Relaxed crystal structures

BeWN2 (P63mc), relaxed in r2SCAN:
{"group": "P6_3mc", "cell": {"a": 2.85, "c": 10.08}, "sites": [["W", "2a", 0, 0, 0], ["N", "2b", "1/3", "2/3", 0.1227], ["Be", "2b", "1/3", "2/3", 0.2828], ["N", "2b", "1/3", "2/3", 0.8606]]}

BeWN2 (R3m), relaxed in r2SCAN:
{"group": "R3m", "cell": {"a": 2.847, "c": 15.161}, "sites": [["W", "3a", 0, 0, 0], ["N", "3a", 0, 0, 0.4152], ["Be", "3a", 0, 0, 0.5221], ["N", "3a", 0, 0, 0.2406]]}

MgWN2 (P63/mmc), relaxed in r2SCAN:
{"group": "P6_3/mmc", "cell": {"a": 2.909, "c": 10.566}, "sites": [["Mg", "2a", 0, 0, 0], ["W", "2d", "1/3", "2/3", 0.75], ["N", "4f", "1/3", "2/3", 0.1271]]}

LiAlW2N4 (Pnnm), relaxed in r2SCAN:
{"group": "Pnnm", "cell": {"a": 4.954, "b": 10.21, "c": 2.865}, "sites": [["Al", "2a", 0, 0, 0], ["Li", "2c", 0, 0.5, 0], ["W", "4g", 0.3455, 0.7559, 0], ["N", "4g", 0.307, 0.126, 0], ["N", "4g", 0.3394, 0.3825, 0]]}

MgWN2 (P63mc), relaxed in r2SCAN:
{"group": "P6_3mc", "cell": {"a": 2.957, "c": 11.287}, "sites": [["W", "2a", 0, 0, 0], ["N", "2b", "1/3", "2/3", 0.1068], ["Mg", "2b", "1/3", "2/3", 0.2801], ["N", "2b", "1/3", "2/3", 0.8814]]}

MgWN2 (P31), relaxed in r2SCAN:
{"group": "P3_1", "cell": {"a": 5.166, "c": 15.622}, "sites": [["W", "3a", 0.1546, 0.2225, 0.0005], ["W", "3a", 0.7381, 0.5156, 0], ["W", "3a", 0.445, 0.93, 0.0005], ["N", "3a", 0.4455, 0.2231, 0.093], ["N", "3a", 0.1123, 0.5562, 0.0761], ["N", "3a", 0.7793, 0.8894, 0.0761], ["Mg", "3a", 0.7872, 0.2231, 0.162], ["Mg", "3a", 0.1076, 0.8844, 0.1678], ["Mg", "3a", 0.4463, 0.5612, 0.1678], ["N", "3a", 0.1108, 0.2227, 0.2524], ["N", "3a", 0.4435, 0.8874, 0.2526], ["N", "3a", 0.7788, 0.5587, 0.2529]]}

MgWN2 (R3m), relaxed in r2SCAN:
{"group": "R3m", "cell": {"a": 2.904, "c": 16.067}, "sites": [["W", "3a", 0, 0, 0], ["N", "3a", 0, 0, 0.4144], ["N", "3a", 0, 0, 0.2519], ["Mg", "3a", 0, 0, 0.8294]]}
